Monoclinic K2Li4LuScSb4 from first principles

K2Li4LuScSb4 was modelled from KLi2LuSb2 (P-3m1; itself a constructed crystal) by replacing 50% of the Lu by Sc in an ordered pattern.

Method
The geometry is from PBEsol (VASP, 520 eV cutoff) under symmetry constraints. Single-point runs followed with the hybrid HSE06 (VASP). Values from the machine-learned potential PET-OMat-S follow a separate relaxation.

Computing times, on virtual CPUs of a shared Intel Xeon server
Method | k-points | One run
PBEsol (VASP) | 5×5×5 | not given
r2SCAN (GPAW) | 5×5×5 | 30 min on 8 CPUs
MS1 (VASP) | 5×5×5 | not given
HSE06 (VASP) | 3×3×3 | not given
PET-OMat-S | n/a | under 1 s on 1 CPU
One run is the wall time to compute the 12-atom cell from scratch, at fixed geometry with those k-points, plus any analysis of its bands, orbitals and charges, which differs between methods.

Spin-orbit coupling is left out of the properties listed below, though the crystal holds Sb.

Structure
The crystal is monoclinic (C2/m). Its primitive cell in POSCAR format:
K2Li4LuScSb4
1.0
-4.6159 0 0
0 7.9919 -0.0019
2.3079 -3.994 -8.3245
Li K Sb Sc Lu
4 2 4 1 1
Direct
0.8449 0.1766 0.6899
0.3432 0.678 0.6863
0.1568 0.822 0.3137
0.6551 0.3234 0.3101
0.9995 0.998 0.9991
0.5005 0.502 0.0009
0.6523 0.9832 0.3046
0.1539 0.4897 0.3078
0.3461 0.0103 0.6922
0.8477 0.5168 0.6954
0.75 0.75 0.5
0.25 0.25 0.5

Properties
Property | Method and value
Band gap (eV) | PBEsol gives 0.31, HSE06 gives 0.91
Formation energy (eV/atom) | PBEsol gives −0.705, PET-OMat-S gives −0.702
Volume per atom (Å³) | PBEsol gives 25.59, PET-OMat-S gives 26.55
Bulk modulus (GPa) | PBEsol gives 29, PET-OMat-S gives 26
Harmonic-mean hole mass (m_e) | PBEsol gives 0.33
Shear modulus (GPa) | PBEsol gives 21, PET-OMat-S gives 18

In PBEsol the gap is nearly direct in this ordered cell; the valence edge is mainly Sb p; the conduction edge is mainly Sc d.

Stability
At 0 K, PBEsol finds no imaginary vibration at the zone centre.